Relaxed crystal structures

LiCuP2O6 (C2/c), relaxed in HSE06:
{"group": "C2/c", "cell": {"a": 10.47, "b": 10.938, "c": 4.733, "beta": 112.38}, "sites": [["Li", "4e", 0, 0.2347, 0.25], ["Cu", "4e", 0, 0.8983, 0.25], ["P", "8f", 0.2179, 0.4161, 0.7324], ["O", "8f", 0.1237, 0.3146, 0.5916], ["O", "8f", 0.1286, 0.1074, 0.1571], ["O", "8f", 0.1828, 0.4679, 0.0092]]}

RbPO3 (Pnma), relaxed in HSE06:
{"group": "Pnma", "cell": {"a": 4.527, "b": 6.177, "c": 13.08}, "sites": [["Rb", "4c", 0.7724, 0.75, 0.0915], ["P", "4c", 0.32, 0.25, 0.1764], ["O", "4c", 0.6594, 0.25, 0.214], ["O", "8d", 0.2655, 0.0429, 0.1219]]}

Na3Sc2(PO4)3 (Cc), relaxed in HSE06:
{"group": "Cc", "cell": {"a": 15.527, "b": 8.951, "c": 8.943, "beta": 124.8}, "sites": [["Sc", "4a", 0.1015, 0.2429, 0.0539], ["Sc", "4a", 0.8972, 0.7499, 0.9409], ["P", "4a", -0.0059, 0.0474, 0.2339], ["P", "4a", 0.3568, 0.106, 0.2639], ["P", "4a", 0.6472, 0.895, 0.7426], ["O", "4a", 0.1549, 0.433, 0.2372], ["O", "4a", 0.8499, 0.565, 0.7592], ["O", "4a", 0.4289, 0.462, 0.0535], ["O", "4a", 0.5463, 0.5638, 0.891], ["O", "4a", 0.2603, 0.1788, 0.2402], ["O", "4a", 0.7419, 0.8271, 0.7555], ["O", "4a", 0.3677, 0.1546, 0.1111], ["O", "4a", 0.6457, 0.8607, 0.9092], ["O", "4a", 0.4536, 0.1601, 0.4459], ["O", "4a", 0.547, 0.8376, 0.5681], ["O", "4a", 0.0778, 0.1475, 0.2447], ["O", "4a", 0.917, 0.8512, 0.744], ["Na", "4a", 0.243, 0.2159, 0.5004], ["Na", "4a", 0.5044, 0.8891, 0.2554], ["Na", "4a", 0.817, 0.0661, 0.7488]]}

BePO2N (Cc), relaxed in HSE06:
{"group": "Cc", "cell": {"a": 8.583, "b": 5.181, "c": 4.591, "beta": 87.77}, "sites": [["P", "4a", 0.176, 0.1504, 0.29], ["Be", "4a", 0.8317, 0.1541, 0.2959], ["N", "4a", 0.221, 0.1205, 0.6276], ["O", "4a", 0.783, 0.1317, 0.6521], ["O", "4a", 0.0088, 0.2211, 0.2439]]}

Be2BPO6 (P21), relaxed in r2SCAN:
{"group": "P2_1", "cell": {"a": 5.456, "b": 4.372, "c": 7.247, "beta": 104.17}, "sites": [["P", "2a", 0.0603, 0, 0.2264], ["Be", "2a", 0.5642, -0.0154, 0.2452], ["Be", "2a", 0.2919, 0.4798, 0.1205], ["B", "2a", 0.6009, 0.4729, 0.4491], ["O", "2a", 0.0724, 0.3384, 0.1949], ["O", "2a", 0.5518, 0.3507, 0.2586], ["O", "2a", 0.2661, 0.8513, 0.1332], ["O", "2a", 0.7838, 0.8956, 0.129], ["O", "2a", 0.131, 0.91, 0.4375], ["O", "2a", 0.5696, 0.8157, 0.4458]]}

Li3PO2F4 (Amm2), relaxed in HSE06:
{"group": "Amm2", "cell": {"a": 5.438, "b": 8.854, "c": 5.225}, "sites": [["Li", "2a", 0, 0, 0], ["Li", "4d", 0, 0.1557, 0.4738], ["P", "2b", 0.5, 0, 0.188], ["O", "4c", 0.2577, 0, 0.3194], ["F", "4d", 0, 0.1668, 0.8136], ["F", "4e", 0.5, 0.1335, 0.9977]]}

Li3(BF4)F2 (C2), relaxed in HSE06:
{"group": "C2", "cell": {"a": 10.317, "b": 4.118, "c": 6.035, "beta": 110.78}, "sites": [["B", "2a", 0, 0, 0], ["Li", "2b", 0, 0.955, 0.5], ["Li", "4c", 0.8178, 0.5123, 0.6745], ["F", "4c", -0.0126, 0.2, 0.8032], ["F", "4c", 0.1175, 0.8081, 0.0519], ["F", "4c", 0.8366, 0.7718, 0.4457]]}

Li3PO2F4 (Ama2), relaxed in HSE06:
{"group": "Ama2", "cell": {"a": 10.722, "b": 9.061, "c": 5.133}, "sites": [["Li", "4a", 0, 0, 0], ["Li", "8c", 0.0179, 0.1561, 0.4776], ["P", "4b", 0.25, 0.4508, 0.7022], ["O", "8c", 0.1281, 0.4967, 0.8127], ["F", "4b", 0.25, 0.281, 0.6779], ["F", "4b", 0.25, 0.4929, 0.4104], ["F", "8c", 0.0086, 0.3323, 0.3212]]}

Na3Al2(PO4)3 (Cc), relaxed in HSE06:
{"group": "Cc", "cell": {"a": 14.733, "b": 8.499, "c": 8.577, "beta": 124.52}, "sites": [["Al", "4a", 0.1015, 0.2439, 0.0539], ["Al", "4a", 0.8952, 0.7475, 0.9354], ["P", "4a", 0.9985, 0.0385, 0.2392], ["P", "4a", 0.3555, 0.1066, 0.2512], ["P", "4a", 0.6434, 0.8887, 0.7426], ["O", "4a", 0.1495, 0.43, 0.2279], ["O", "4a", 0.8528, 0.5723, 0.7678], ["O", "4a", 0.4246, 0.4409, 0.0597], ["O", "4a", 0.5639, 0.5662, 0.9112], ["O", "4a", 0.2534, 0.1834, 0.2237], ["O", "4a", 0.7454, 0.8174, 0.7648], ["O", "4a", 0.3651, 0.1372, 0.0861], ["O", "4a", 0.6385, 0.8639, 0.9145], ["O", "4a", 0.4551, 0.1783, 0.4325], ["O", "4a", 0.5417, 0.8224, 0.5625], ["O", "4a", 0.0784, 0.1457, 0.2284], ["O", "4a", 0.9182, 0.8538, 0.7531], ["Na", "4a", 0.2426, 0.217, 0.4963], ["Na", "4a", 0.5017, 0.8871, 0.2488], ["Na", "4a", 0.8154, 0.0637, 0.7452]]}

Li3PO2F4 (I-42m), relaxed in HSE06:
{"group": "I-42m", "cell": {"a": 4.447, "c": 25.108}, "sites": [["Li", "2a", 0, 0, 0], ["Li", "2b", 0, 0, 0.5], ["Li", "8h", 0, 0.5, 0.0827], ["P", "4e", 0, 0, 0.1587], ["O", "8i", 0.2017, 0.2017, 0.1277], ["F", "8i", 0.1871, 0.1871, 0.8021], ["F", "8i", 0.2455, 0.2455, 0.459]]}

Li3PO2F4 (P-421m), relaxed in HSE06:
{"group": "P-42_1m", "cell": {"a": 4.457, "c": 12.505}, "sites": [["Li", "2c", 0, 0.5, 0.0035], ["Li", "4d", 0, 0, 0.165], ["F", "4e", 0.2578, 0.7578, 0.0817], ["O", "4e", 0.2987, 0.7987, 0.7451], ["P", "2c", 0, 0.5, 0.3171], ["F", "4e", 0.1867, 0.6867, 0.3959]]}

Li3PO2F4 (Ama2), relaxed in HSE06:
{"group": "Ama2", "cell": {"a": 10.663, "b": 8.836, "c": 5.216}, "sites": [["Li", "4a", 0, 0, 0], ["Li", "8c", 0.0321, 0.1597, 0.4692], ["P", "4b", 0.25, 0.9096, 0.3137], ["O", "8c", 0.1284, 0.9909, 0.303], ["F", "4b", 0.25, 0.7889, 0.0979], ["F", "4b", 0.25, 0.8058, 0.5502], ["F", "8c", -0.0081, 0.3324, 0.3087]]}
